Relaxed structures from a DFT study of these cases:
- the H-N pair (interstitial H and interstitial N) in Mo (Im-3m); 108-site supercell
- interstitial H in Mo (Im-3m); 108-site supercell
- interstitial N in Mo (Im-3m); 108-site supercell

They can include metastable forms, forms that only their symmetry keeps from distorting, and reference structures, such as a clean host or a free molecule. Many lattices were held, and may come from another functional. Learned potentials proposed many of the starting structures, and made any amorphous part.

A supercell with interstitial H and interstitial N (1 H, 108 Mo and 1 N atoms), relaxed in r2SCAN:
110
Lattice="0 -9.4647 -9.4647 9.4647 -9.4647 0 -9.4647 -9.4647 0" pbc="T T T"
Mo -6.306 -18.926 -9.463
Mo -3.158 -15.776 -9.461
Mo 0.006 -15.777 -9.46
Mo -3.16 -22.087 -9.439
Mo 0.004 -22.088 -9.439
Mo -3.159 -18.924 -9.437
Mo 0.005 -18.925 -9.435
Mo -1.568 -11.04 -8.251
Mo 7.919 -17.348 -7.985
Mo -1.577 -23.667 -7.881
Mo 1.583 -23.669 -7.882
Mo -4.743 -20.505 -7.877
Mo -1.579 -20.506 -7.854
Mo 1.585 -20.507 -7.877
Mo 4.722 -20.515 -7.919
Mo -7.887 -17.357 -7.883
Mo 4.727 -17.354 -7.894
Mo -4.737 -17.346 -7.88
Mo -1.578 -17.342 -7.874
Mo 1.584 -17.346 -7.879
Mo -4.729 -14.194 -7.882
Mo -1.577 -14.201 -7.914
Mo 1.572 -14.192 -7.882
Mo 4.72 -14.195 -7.885
Mo 1.579 -11.042 -7.914
Mo 0.005 -22.089 -6.31
Mo -3.164 -18.921 -6.31
Mo 0.005 -18.922 -6.31
Mo 3.167 -18.933 -6.31
H 7.137 -17.385 -6.31
Mo -6.31 -15.776 -6.31
Mo -3.152 -15.756 -6.31
Mo -0.004 -15.757 -6.31
Mo 3.149 -15.774 -6.31
Mo 6.284 -15.74 -6.31
Mo -6.295 -12.62 -6.31
Mo -3.125 -12.593 -6.31
Mo -0.035 -12.596 -6.31
Mo 3.134 -12.615 -6.31
Mo 6.299 -12.62 -6.31
N -1.584 -11.057 -6.31
Mo -3.168 -9.571 -6.31
Mo -0.021 -9.511 -6.31
Mo 3.133 -9.466 -6.31
Mo 0.01 -6.32 -6.31
Mo -1.579 -20.506 -4.766
Mo 1.585 -20.507 -4.742
Mo 4.727 -17.354 -4.726
Mo -4.737 -17.346 -4.74
Mo -1.578 -17.342 -4.745
Mo 1.584 -17.346 -4.741
Mo -7.882 -14.204 -4.738
Mo -4.729 -14.194 -4.737
Mo -1.577 -14.201 -4.705
Mo 1.572 -14.192 -4.738
Mo 4.72 -14.195 -4.735
Mo 7.888 -14.203 -4.738
Mo -4.743 -11.05 -4.701
Mo 1.579 -11.042 -4.705
Mo 4.722 -11.041 -4.742
Mo 1.578 -7.892 -4.737
Mo -1.546 -7.884 -4.635
Mo -1.568 -11.04 -4.369
Mo 0.004 -22.088 -3.181
Mo -3.159 -18.924 -3.182
Mo 0.005 -18.925 -3.184
Mo 3.152 -18.927 -3.156
Mo -3.158 -15.776 -3.158
Mo 0.006 -15.777 -3.159
Mo 3.155 -15.773 -3.153
Mo 6.304 -15.768 -3.151
Mo -6.314 -12.625 -3.155
Mo 3.155 -12.623 -3.155
Mo 6.304 -12.622 -3.18
Mo 3.158 -9.461 -3.157
Mo 3.157 -6.311 -3.154
Mo -3.174 -12.64 -3.105
Mo 0.022 -12.641 -3.101
Mo -3.177 -9.448 -3.099
Mo 0.028 -9.448 -3.091
Mo 0.012 -6.303 -3.146
Mo 7.888 -11.041 -1.702
Mo -1.575 -17.345 -1.615
Mo 1.589 -17.343 -1.589
Mo -4.74 -14.204 -1.57
Mo -1.578 -14.203 -1.556
Mo 1.588 -14.203 -1.57
Mo 4.725 -14.204 -1.585
Mo -7.878 -11.043 -1.603
Mo -4.739 -11.042 -1.553
Mo 1.586 -11.043 -1.552
Mo 4.725 -11.042 -1.602
Mo -4.738 -7.878 -1.564
Mo 1.589 -7.878 -1.565
Mo 4.727 -7.878 -1.59
Mo -1.578 -4.738 -1.599
Mo 1.588 -4.738 -1.585
Mo -1.577 -11.041 -1.453
Mo -1.575 -7.88 -1.54
Mo 0.028 -18.912 -0.064
Mo 6.288 -9.448 -0.056
Mo 0.022 -3.177 -0.054
Mo -3.16 -15.768 -0.004
Mo 0.012 -15.768 -0.009
Mo 3.151 -12.625 0
Mo 6.29 -12.64 -0.05
Mo 3.152 -9.462 0.001
Mo -6.308 -6.311 -0.001
Mo 3.155 -6.308 -0.002
Mo 3.155 -3.158 0
